Relaxed point defects in Sr2HfO4 (P42/ncm)

Each is one defect in a periodic cell, named by the atoms that it adds and removes. Nearby atoms may have rearranged, and its site needn't be the most stable one. Unless it was free, the lattice is the bulk crystal's, which may come from another functional.

Lu in place of one Hf atom (Hf15LuO64Sr32, charge +1), loosely relaxed in r2SCAN:
112
Lattice="11.6418 0 0 0 11.6418 0 0 0 12.5753" pbc="T T T"
Hf 2.915 0.002 0.001
O 4.362 1.463 0.033
O 1.463 4.36 0.011
Hf 2.913 5.834 0.016
O 10.176 7.276 0.018
Hf 5.813 8.734 0.006
O 10.214 10.21 0.242
O 4.368 4.374 0.348
O 10.189 4.363 0.28
O 4.359 10.187 0.332
Sr 0.056 0.084 1.842
Sr 5.924 0.081 1.819
Sr 2.822 2.829 1.827
Sr 0.066 5.901 1.836
Sr 5.912 5.91 1.836
Sr 8.666 8.651 1.838
Sr 8.68 2.817 1.867
Sr 2.772 8.716 1.922
O 2.641 0.249 2.038
O 8.486 0.228 1.996
O 6.125 2.648 2.033
O 0.24 2.671 2.033
O 0.212 8.488 2.032
O 8.497 6.044 2.054
O 2.645 6.137 2.057
O 6.074 8.509 2.056
O 3.186 3.159 4.186
O 5.572 5.547 4.181
O 11.4 5.62 4.218
O 5.651 11.403 4.207
O 11.245 11.35 4.162
O 9.061 3.011 4.282
O 8.844 8.971 4.258
Sr 3.034 0.042 4.393
Sr 5.769 2.998 4.392
Sr 11.596 3.041 4.392
Sr 2.99 5.707 4.402
Sr 8.807 5.744 4.436
Sr 5.93 8.822 4.434
Sr 11.576 8.796 4.385
O 2.587 9.25 4.369
Sr 8.721 11.534 4.354
O 1.507 1.492 5.91
O 7.357 1.392 6.029
O 7.271 7.248 5.977
O 4.372 7.347 6.04
O 1.41 7.34 6.079
Hf 5.84 0.016 6.247
Lu 11.555 0.07 6.198
O 4.425 1.518 6.221
Hf 2.909 2.925 6.235
O 1.452 4.388 6.194
O 7.244 4.359 6.19
Hf 5.814 5.822 6.216
Hf 8.736 2.924 6.337
Hf 11.64 5.856 6.252
O 10.186 7.291 6.312
Hf 2.949 8.712 6.333
Hf 8.729 8.734 6.346
O 7.222 10.156 6.349
O 4.322 4.424 6.532
O 10.147 4.431 6.547
O 4.345 10.218 6.501
O 10.094 10.18 6.723
O 10.224 1.579 6.79
O 1.456 10.285 6.875
Sr 8.528 0.107 8.137
Sr 5.838 2.924 8.148
Sr 0.113 3.159 8.133
Sr 8.579 5.849 8.15
Sr 3.189 0.177 8.183
Sr 2.88 5.84 8.171
Sr 0.04 8.53 8.171
Sr 5.856 8.629 8.162
O 0.914 10.893 8.158
O 5.915 0.265 8.329
O 2.681 2.712 8.309
O 0.264 5.867 8.335
O 5.934 6.048 8.286
O 2.874 8.346 8.34
O 8.302 2.878 8.369
O 8.398 8.398 8.361
O 5.518 3.178 10.535
O 11.406 3.151 10.504
O 3.158 5.559 10.548
O 8.978 5.613 10.524
O 11.368 8.927 10.518
O 5.576 8.983 10.533
O 3.207 11.412 10.543
O 9.05 11.41 10.47
Sr 2.976 3.001 10.726
Sr 8.803 3.016 10.711
Sr 11.556 5.748 10.74
Sr 5.723 5.756 10.716
Sr 3.006 8.806 10.708
Sr 8.785 8.773 10.705
Sr 11.599 11.471 10.725
Sr 5.743 11.565 10.739
O 1.44 1.434 12.236
O 7.274 1.452 12.215
O 1.449 7.273 12.257
O 7.272 7.278 12.294
Hf 8.736 0.005 12.528
O 7.275 4.366 12.545
O 1.447 10.185 12.533
O 7.284 10.188 12.524
O 10.193 1.452 12.559
Hf 0.001 2.904 12.556
Hf 5.821 2.919 12.571
Hf 8.724 5.816 12.574
O 4.369 7.28 12.565
Hf 11.636 8.711 12.565

Lu in place of one Hf atom (Hf15LuO64Sr32, charge +3), loosely relaxed in r2SCAN:
112
Lattice="11.6418 0 0 0 11.6418 0 0 0 12.5753" pbc="T T T"
Hf 2.889 0.008 0.011
O 4.35 1.459 0.003
O 7.26 4.361 0.004
Hf 8.71 5.82 0.012
O 4.341 7.278 0.024
O 10.163 7.277 0.022
Hf 5.793 8.73 0.007
Hf 11.63 8.726 0.009
O 7.26 10.185 0.008
O 4.355 4.37 0.289
O 10.17 4.366 0.303
O 10.181 10.189 0.307
O 4.351 10.192 0.35
Sr 5.958 0.092 1.794
Sr 8.637 2.85 1.841
Sr 0.076 5.894 1.827
Sr 8.628 8.644 1.832
Sr 0.046 0.08 1.875
Sr 2.809 2.859 1.856
Sr 5.854 5.882 1.877
Sr 2.814 8.617 1.859
O 2.604 0.298 2.018
O 8.483 0.258 2.022
O 0.214 2.685 2.031
O 6.047 2.661 2.043
O 2.656 6.021 2.047
O 0.235 8.46 2.047
O 6.066 8.469 2.048
O 8.454 6.064 2.052
O 8.91 3.262 4.221
O 11.442 5.664 4.237
O 3.224 9.013 4.225
O 11.158 11.235 4.162
O 5.827 11.423 4.237
Sr 3.339 11.572 4.221
O 3.061 2.996 4.286
O 5.477 5.555 4.272
O 8.836 8.875 4.268
Sr 5.825 2.968 4.422
Sr 11.51 3.12 4.369
Sr 2.928 5.725 4.415
Sr 8.79 5.81 4.439
Sr 11.411 8.701 4.374
Sr 5.846 8.818 4.425
Sr 8.654 11.503 4.376
O 1.877 0.71 5.952
O 7.404 1.427 6.027
O 7.198 7.27 6.02
O 1.389 7.451 6.004
O 1.855 10.814 6.108
O 10.343 1.711 6.191
O 1.381 4.239 6.243
Hf 3.002 8.771 6.239
Hf 5.902 0.013 6.348
O 4.545 1.557 6.306
Hf 3.012 2.923 6.335
Hf 8.742 2.962 6.268
O 7.198 4.351 6.316
Hf 5.791 5.821 6.296
Hf 11.64 5.832 6.306
O 10.144 7.22 6.31
Lu 11.465 11.619 6.253
O 4.275 7.274 6.35
Hf 8.706 8.683 6.361
O 7.368 10.218 6.396
O 4.263 4.398 6.643
O 10.137 4.471 6.575
O 4.515 10.153 6.555
O 10.226 10.001 6.674
Sr 2.899 0.021 8.221
Sr 8.675 0.106 8.184
Sr 5.968 2.85 8.17
Sr 11.64 2.885 8.179
Sr 8.605 5.85 8.164
Sr 2.841 5.958 8.176
Sr 0.027 8.58 8.203
Sr 5.916 8.655 8.177
O 2.553 2.545 8.284
O 8.559 2.712 8.334
O 0.322 6.053 8.334
O 5.977 6.052 8.344
O 2.558 8.787 8.263
O 0.159 0.284 8.366
O 6.111 0.278 8.373
O 8.441 8.381 8.378
O 5.561 3.148 10.528
O 11.354 3.204 10.533
O 3.15 5.59 10.518
O 8.955 5.583 10.54
O 11.371 8.945 10.545
O 5.529 8.973 10.542
O 8.958 11.371 10.526
O 3.178 11.375 10.563
Sr 2.971 2.975 10.681
Sr 8.799 3.003 10.739
Sr 5.722 5.74 10.732
Sr 11.548 5.751 10.723
Sr 2.951 8.831 10.716
Sr 8.795 8.783 10.731
Sr 11.55 11.543 10.726
Sr 5.744 11.567 10.736
O 1.442 1.462 12.224
O 7.258 1.448 12.276
O 1.435 7.262 12.28
O 7.256 7.279 12.274
O 10.177 1.452 12.542
O 1.448 4.361 12.55
Hf 5.798 2.916 12.574
Hf 11.635 2.903 12.555
Hf 2.898 5.816 12.562
O 1.45 10.174 12.567
Hf 8.732 11.637 12.554

Lu in place of one Hf atom (Hf15LuO64Sr32, atomic moments summing to 0.9 μB), loosely relaxed in r2SCAN:
112
Lattice="11.6418 0 0 0 11.6418 0 0 0 12.5753" pbc="T T T"
Hf 2.913 -0.001 0.005
O 4.356 1.461 0.011
O 10.179 1.462 0.004
Hf 5.817 2.912 0
Hf 11.639 2.916 0.003
O 4.362 7.278 0.001
O 4.37 4.372 0.314
O 10.189 4.371 0.314
O 4.37 10.192 0.313
O 10.195 10.197 0.296
Sr 0.085 0.088 1.822
Sr 5.903 0.077 1.856
Sr 2.836 2.839 1.864
Sr 8.648 2.834 1.856
Sr 0.079 5.9 1.858
Sr 5.903 5.902 1.858
Sr 2.836 8.645 1.851
Sr 8.654 8.657 1.857
O 8.477 0.239 2.046
O 6.079 2.659 2.044
O 2.652 6.071 2.042
O 8.48 6.077 2.044
O 0.246 8.485 2.047
O 6.082 8.487 2.042
O 2.658 0.24 2.055
O 0.247 2.667 2.053
O 3.203 3.213 4.217
O 8.945 3.177 4.233
O 5.579 5.593 4.233
O 11.381 5.593 4.235
O 3.195 8.937 4.222
O 11.3 11.334 4.156
O 5.592 11.394 4.233
O 8.962 8.976 4.251
Sr 5.765 2.998 4.419
Sr 11.548 3.008 4.436
Sr 8.805 5.749 4.426
Sr 3.01 5.758 4.413
Sr 5.77 8.792 4.427
Sr 11.563 8.765 4.436
Sr 3.022 11.531 4.431
Sr 8.763 11.552 4.433
O 1.55 1.458 5.873
O 7.31 1.418 5.991
O 1.51 7.214 5.981
O 7.312 7.226 5.979
O 1.447 10.082 6.246
Hf 5.82 0 6.286
O 4.422 1.508 6.27
O 10.2 1.568 6.305
Hf 2.92 2.921 6.253
Hf 8.715 2.929 6.29
O 1.404 4.321 6.275
O 7.212 4.326 6.287
Hf 5.819 5.82 6.29
Hf 11.639 5.821 6.288
O 4.424 7.315 6.299
O 10.233 7.324 6.293
Hf 2.924 8.715 6.278
Hf 8.719 8.722 6.317
O 7.218 10.135 6.302
Lu 0 11.641 6.274
O 4.323 4.419 6.6
O 10.127 4.431 6.593
O 4.33 10.225 6.58
O 10.087 10.191 6.679
Sr 2.872 0.083 8.135
Sr 8.62 0.105 8.142
Sr 0.073 2.871 8.132
Sr 5.875 2.851 8.145
Sr 2.833 5.898 8.146
Sr 0.089 8.645 8.136
Sr 8.631 5.888 8.16
Sr 5.876 8.651 8.153
O 6.05 0.252 8.338
O 2.665 2.656 8.314
O 8.458 2.688 8.346
O 0.258 6.063 8.337
O 6.065 6.058 8.343
O 2.686 8.476 8.337
O 0.328 0.298 8.399
O 8.443 8.437 8.353
O 5.556 3.153 10.529
O 11.397 3.156 10.525
O 3.157 5.564 10.526
O 8.992 5.567 10.53
O 5.556 8.987 10.528
O 11.394 8.98 10.521
O 3.158 11.405 10.526
O 8.985 11.403 10.519
Sr 2.981 2.982 10.706
Sr 8.806 2.995 10.717
Sr 5.736 5.737 10.71
Sr 11.563 5.744 10.712
Sr 2.99 8.811 10.716
Sr 8.807 8.805 10.707
Sr 5.734 11.567 10.714
Sr 11.557 11.557 10.743
O 1.445 1.447 12.275
O 7.269 1.451 12.258
O 1.451 7.272 12.257
O 7.269 7.271 12.252
Hf 8.726 0.002 12.568
O 1.46 4.358 12.572
O 7.278 4.363 12.568
Hf 2.91 5.819 12.573
Hf 8.729 5.824 12.572
O 10.179 7.285 12.573
Hf 0.002 8.726 12.571
Hf 5.822 8.729 12.57
O 1.459 10.182 12.567
O 7.284 10.18 12.557

Lu in place of one Hf atom (Hf15LuO64Sr32, charge +2, atomic moments summing to 0.9 μB), loosely relaxed in r2SCAN:
112
Lattice="11.6418 0 0 0 11.6418 0 0 0 12.5753" pbc="T T T"
Hf 2.894 0.006 0.011
O 4.349 1.458 0.002
O 7.261 4.36 -0.001
Hf 8.709 5.821 0.01
O 4.339 7.279 0.02
O 10.164 7.278 0.02
Hf 5.798 8.726 0.006
Hf 11.626 8.725 0.008
O 7.26 10.186 0.007
O 4.356 4.37 0.293
O 10.168 4.366 0.308
O 4.352 10.192 0.345
O 10.183 10.192 0.309
Sr 0.053 0.091 1.847
Sr 5.959 0.094 1.79
Sr 2.808 2.848 1.849
Sr 8.636 2.857 1.837
Sr 0.067 5.897 1.819
Sr 8.616 8.628 1.825
Sr 5.866 5.895 1.871
Sr 2.823 8.616 1.851
O 2.602 0.288 2.024
O 8.487 0.26 2.024
O 0.22 2.672 2.038
O 6.051 2.663 2.045
O 6.063 8.474 2.05
O 2.649 6.025 2.053
O 8.453 6.065 2.053
O 0.235 8.469 2.052
O 8.91 3.26 4.224
O 11.443 5.662 4.238
O 3.216 9.016 4.228
O 11.169 11.251 4.176
O 5.819 11.415 4.236
Sr 3.344 11.567 4.216
O 3.052 2.998 4.287
O 5.479 5.549 4.273
O 8.851 8.892 4.266
Sr 5.829 2.969 4.413
Sr 11.5 3.131 4.354
Sr 2.94 5.727 4.408
Sr 8.792 5.805 4.422
Sr 11.412 8.68 4.37
Sr 5.844 8.811 4.409
Sr 8.63 11.507 4.362
O 1.88 0.705 5.956
O 7.406 1.423 6.023
O 7.201 7.269 6.012
O 1.39 7.449 6.003
O 1.852 10.807 6.113
O 10.356 1.713 6.199
O 1.382 4.242 6.243
Hf 3.004 8.764 6.241
Hf 5.9 0.014 6.341
O 4.546 1.562 6.304
Hf 3.016 2.928 6.334
Hf 8.744 2.96 6.269
O 7.2 4.347 6.318
Hf 5.799 5.822 6.296
Hf 11.637 5.833 6.305
O 10.146 7.226 6.309
Lu 11.468 11.62 6.256
O 4.281 7.276 6.353
Hf 8.705 8.684 6.355
O 7.36 10.215 6.39
O 4.267 4.398 6.65
O 10.134 4.476 6.581
O 4.512 10.152 6.556
O 10.225 10.014 6.681
Sr 2.936 0.015 8.219
Sr 8.644 0.106 8.201
Sr 5.976 2.846 8.183
Sr 11.635 2.924 8.184
Sr 8.602 5.858 8.182
Sr 2.845 5.961 8.183
Sr 0.021 8.563 8.211
Sr 5.921 8.651 8.192
O 2.544 2.537 8.279
O 8.56 2.704 8.333
O 0.322 6.047 8.335
O 5.977 6.052 8.342
O 2.551 8.788 8.262
O 0.163 0.283 8.359
O 6.099 0.273 8.369
O 8.445 8.39 8.375
O 5.553 3.153 10.523
O 11.365 3.19 10.529
O 3.146 5.59 10.515
O 8.963 5.581 10.536
O 11.372 8.949 10.539
O 5.526 8.979 10.538
O 8.967 11.363 10.522
O 3.165 11.381 10.556
Sr 2.969 2.978 10.691
Sr 8.802 3.013 10.743
Sr 5.726 5.745 10.736
Sr 11.542 5.741 10.735
Sr 2.96 8.835 10.722
Sr 8.787 8.774 10.74
Sr 5.739 11.563 10.739
Sr 11.542 11.536 10.756
O 1.438 1.459 12.232
O 7.257 1.445 12.267
O 1.436 7.266 12.28
O 7.255 7.277 12.266
O 10.176 1.452 12.541
Hf 5.799 2.915 12.57
Hf 11.628 2.91 12.562
O 1.447 4.359 12.557
Hf 2.898 5.815 12.566
O 1.449 10.172 12.567
Hf 8.728 11.638 12.553

Lu in place of one Hf atom (Hf31LuO128Sr64, charge -1), relaxed in r2SCAN:
224
Lattice="-11.6418 -11.6418 0 11.6418 -11.6418 0 0 -11.6418 12.5753" pbc="T T T"
Hf 0 -20.371 0.001
O 1.454 -18.915 -0.001
Hf -2.911 -17.464 -0.001
Hf 2.91 -17.462 0
O -1.456 -16.01 0
Hf -5.821 -14.553 0
Hf 5.822 -14.551 -0.001
O -4.369 -13.097 0.005
O 1.457 -13.099 0.002
Hf -8.729 -11.641 0.001
Hf -2.914 -11.642 -0.001
Hf 8.728 -11.641 0.001
O -1.459 -10.185 0.001
O 4.365 -10.187 0.004
Hf -5.821 -8.73 0
Hf 5.819 -8.733 0
O 1.455 -7.277 0.003
O 7.274 -7.277 0.004
Hf -2.91 -5.819 0.001
O 4.365 -4.367 0.001
Hf 0.001 -2.913 0
O -1.457 -18.918 0.315
O 4.366 -18.916 0.319
O -7.276 -13.099 0.313
O -1.457 -13.098 0.314
O 4.366 -13.099 0.318
O 10.184 -13.1 0.307
O -1.457 -7.274 0.319
O 4.365 -7.276 0.312
Sr 0.081 -23.203 1.844
Sr -2.995 -20.451 1.864
Sr 2.836 -20.45 1.868
Sr -5.742 -17.385 1.86
Sr 0.078 -17.387 1.866
Sr 5.903 -17.378 1.858
Sr -8.809 -14.639 1.862
Sr -2.989 -14.63 1.86
Sr 2.83 -14.629 1.861
Sr 8.653 -14.629 1.868
Sr -5.747 -11.562 1.865
Sr 0.079 -11.562 1.863
Sr 5.896 -11.565 1.865
Sr -2.986 -8.81 1.861
Sr 2.832 -8.812 1.859
Sr 0.078 -5.746 1.865
O 0.25 -20.605 2.049
O -3.161 -17.208 2.046
O 2.662 -17.205 2.047
O -5.569 -14.805 2.047
O 0.245 -14.8 2.05
O 6.07 -14.797 2.048
O -8.96 -11.392 2.048
O -3.16 -11.393 2.05
O 8.462 -11.394 2.043
O -5.565 -8.98 2.046
O 6.064 -8.981 2.049
O -3.157 -5.57 2.049
O 2.662 -5.579 2.047
O 0.25 -3.18 2.042
O 2.661 -11.397 2.051
O 0.246 -8.98 2.051
O -0.32 -23.601 4.123
O -2.705 -20.085 4.229
O 3.213 -20.063 4.213
O -6.064 -17.707 4.232
O -0.257 -17.695 4.237
O 5.595 -17.686 4.229
O -8.447 -14.339 4.227
O -2.666 -14.306 4.239
O 3.157 -14.308 4.236
O -6.053 -11.897 4.236
O -0.251 -11.893 4.238
O 5.563 -11.895 4.238
O -2.668 -8.483 4.236
O 3.157 -8.485 4.233
O -0.256 -6.076 4.237
O 8.937 -14.343 4.252
Sr -0.092 -26.095 4.426
Sr -2.807 -23.383 4.425
Sr 2.986 -23.387 4.434
Sr -5.891 -20.292 4.43
Sr -0.097 -20.305 4.44
Sr 5.757 -20.282 4.426
Sr -8.644 -17.538 4.427
Sr -2.837 -17.533 4.429
Sr 3.002 -17.526 4.426
Sr 8.801 -17.524 4.434
Sr -5.889 -14.478 4.43
Sr -0.079 -14.481 4.431
Sr 5.76 -14.487 4.434
Sr -2.838 -11.723 4.43
Sr 2.993 -11.726 4.431
Sr -0.085 -8.651 4.43
O 1.54 -21.791 5.89
O -4.373 -21.833 5.979
O -10.158 -16.051 5.975
O -4.355 -16.013 5.982
O 1.457 -16.005 5.975
O 7.271 -16.032 5.989
O -4.346 -10.2 5.973
O 1.459 -10.195 5.971
O -1.452 -27.656 6.301
Hf -2.921 -26.203 6.32
O 1.485 -24.823 6.288
Lu 0 -23.284 6.286
O 4.407 -21.798 6.274
O -1.483 -21.741 6.287
Hf -2.924 -20.358 6.288
Hf 2.92 -20.364 6.255
O -4.393 -18.913 6.289
O 1.451 -18.911 6.274
O 7.268 -18.929 6.287
Hf -5.821 -17.463 6.287
Hf -0.002 -17.462 6.288
Hf 5.82 -17.463 6.288
O -7.25 -16.013 6.286
O -1.439 -15.983 6.293
O 4.372 -15.996 6.288
Hf -8.719 -14.568 6.286
Hf -2.911 -14.551 6.294
Hf 2.91 -14.553 6.287
O -4.361 -13.097 6.292
O 1.446 -13.103 6.287
O 7.232 -13.129 6.301
Hf -5.82 -11.64 6.288
Hf 0 -11.642 6.287
Hf 5.819 -11.644 6.287
O -1.448 -10.181 6.287
O 4.361 -10.186 6.282
Hf -2.912 -8.731 6.287
Hf 2.909 -8.733 6.281
O 1.438 -7.3 6.282
Hf 0 -5.822 6.286
O 4.374 -24.736 6.595
O -7.288 -18.913 6.593
O -1.487 -18.873 6.599
O 4.37 -18.893 6.586
O 10.183 -18.921 6.6
O -1.46 -13.088 6.603
O 4.344 -13.084 6.602
O -1.541 -24.775 6.682
Sr 0.097 -26.261 8.135
Sr -2.988 -23.181 8.141
Sr 2.805 -23.187 8.149
Sr 0.091 -20.472 8.148
Sr -5.753 -20.447 8.145
Sr 5.882 -20.438 8.14
Sr -8.807 -17.393 8.146
Sr -3 -17.388 8.148
Sr 2.838 -17.402 8.141
Sr 8.638 -17.4 8.149
Sr -5.75 -14.633 8.145
Sr 0.085 -14.632 8.144
Sr 5.885 -14.643 8.149
Sr -2.995 -11.559 8.144
Sr 2.836 -11.561 8.145
Sr 0.079 -8.802 8.144
O 0.255 -28.871 8.337
O 2.704 -26.483 8.345
O -5.59 -23.029 8.338
O 6.077 -23.029 8.337
O -8.976 -20.62 8.336
O -3.195 -20.587 8.347
O 2.703 -20.585 8.322
O 8.485 -20.618 8.339
O -5.58 -17.218 8.343
O 0.255 -17.207 8.338
O 6.045 -17.238 8.346
O -3.158 -14.799 8.342
O 2.668 -14.801 8.339
O 0.249 -11.391 8.337
O -3.212 -26.504 8.362
O 0.317 -22.967 8.451
O -0.247 -31.767 10.525
O -2.662 -29.361 10.528
O 3.16 -29.359 10.529
O -0.252 -25.963 10.526
O -6.079 -25.947 10.528
O 5.576 -25.946 10.526
O -8.482 -23.532 10.525
O -2.682 -23.534 10.527
O 3.179 -23.531 10.532
O 8.98 -23.528 10.523
O -6.076 -20.122 10.528
O -0.252 -20.105 10.532
O 5.57 -20.129 10.527
O -2.662 -17.704 10.527
O 3.157 -17.714 10.526
O -0.249 -14.304 10.523
Sr -0.079 -29.181 10.709
Sr -2.838 -26.117 10.707
Sr 2.993 -26.115 10.711
Sr -5.895 -23.365 10.71
Sr -0.082 -23.365 10.731
Sr 5.746 -23.361 10.709
Sr -8.655 -20.294 10.715
Sr -2.835 -20.286 10.712
Sr 2.987 -20.296 10.706
Sr 8.809 -20.296 10.714
Sr -5.9 -17.542 10.714
Sr -0.078 -17.538 10.709
Sr 5.738 -17.548 10.717
Sr -2.834 -14.471 10.715
Sr 2.984 -14.473 10.714
Sr -0.079 -11.722 10.712
O -4.367 -27.651 12.256
O 1.455 -27.649 12.26
O -10.186 -21.828 12.261
O -4.367 -21.827 12.261
O 1.457 -21.826 12.268
O 7.275 -21.827 12.257
O -4.366 -16.008 12.263
O 1.456 -16.01 12.255
O 4.366 -27.649 12.571
Hf -0.001 -26.196 12.574
O 7.276 -24.739 12.571
Hf 2.912 -23.285 12.574
O -7.273 -21.829 12.57
O 10.184 -21.826 12.573
Hf -0.002 -20.371 12.574
O -4.366 -18.917 12.573
Hf 2.909 -17.465 12.573
O -1.456 -16.007 12.571
O 1.457 -13.099 12.574
